Relaxed structures: Pm-3m CoAl(110) on Im-3m Fe(110)

1 cell of CoAl(110) on 2 of Fe(110), with [001] along [001]; the film is strained by +1.4% and +1.4% in the plane and −0.3% along its normal. The learned potential PET-MAD placed the film on the substrate, for up to three pairs of terminations. DFT then relaxed up to 6 Å on each side of the interface, with the rest of the substrate held and the rest of the film rigid, and the same atoms of each slab alone.

The interface (6 Al, 6 Co and 12 Fe atoms), relaxed in r2SCAN+rVV10:
24
Lattice="1.6483 2.3311 0 -3.2966 2.3311 0 0 0 35.84" pbc="T T F"
Fe -1.648 1.166 6.87
Fe 0.824 1.165 6.87
Fe 0 0 8.888
Fe -0.824 2.331 8.888
Fe -1.648 1.166 10.907
Fe 0.824 1.166 10.907
Fe -0.826 2.331 12.934
Fe 1.647 2.331 12.919
Fe -0.003 3.497 14.931
Fe 0.821 1.166 14.952
Fe -0.828 2.332 16.9
Fe 1.644 2.331 17.01
Co 0.818 1.166 18.995
Al -0.006 3.497 18.992
Co -0.831 2.332 21.002
Al 1.642 2.332 20.993
Co 0.817 1.167 22.978
Al -0.007 3.498 22.981
Co -0.831 2.332 24.957
Al 1.641 2.332 24.965
Co 0.816 1.166 26.905
Al -0.008 3.498 26.948
Co -0.831 2.331 28.83
Al 1.64 2.334 28.974

The strained slab of Pm-3m CoAl(110) alone (6 Al and 6 Co atoms), relaxed in r2SCAN+rVV10:
12
Lattice="1.6483 2.3311 0 -3.2966 2.3311 0 0 0 23.04" pbc="T T F"
Al -1.648 1.166 6.497
Co 0.824 1.166 6.64
Al -0.001 0 8.535
Co -0.825 2.331 8.572
Al -1.649 1.166 10.523
Co 0.824 1.166 10.533
Co -0.824 2.331 12.505
Al 1.647 2.331 12.512
Co 0.823 1.165 14.453
Al -0.002 3.497 14.496
Co -0.824 2.33 16.378
Al -0.001 0.002 16.522
